Relaxed crystal structures

Ba2GeP2 (P21/c), relaxed in HSEsol:
{"group": "P2_1/c", "cell": {"a": 8.504, "b": 9.444, "c": 7.446, "beta": 106.08}, "sites": [["Ba", "4e", 0.0069, 0.1417, 0.2611], ["Ba", "4e", 0.4807, 0.6623, 0.0999], ["Ge", "4e", 0.3574, 0.0285, 0.9724], ["P", "4e", 0.2374, 0.5982, 0.659], ["P", "4e", 0.2454, 0.0978, 0.6718]]}

GaAl2P3 (P3m1), relaxed in r2SCAN:
{"group": "P3m1", "cell": {"a": 3.866, "c": 9.47}, "sites": [["Ga", "1a", 0, 0, 0], ["P", "1a", 0, 0, 0.2499], ["Al", "1b", "1/3", "2/3", 0.3327], ["P", "1b", "1/3", "2/3", 0.5832], ["Al", "1c", "2/3", "1/3", 0.6666], ["P", "1c", "2/3", "1/3", 0.9164]]}
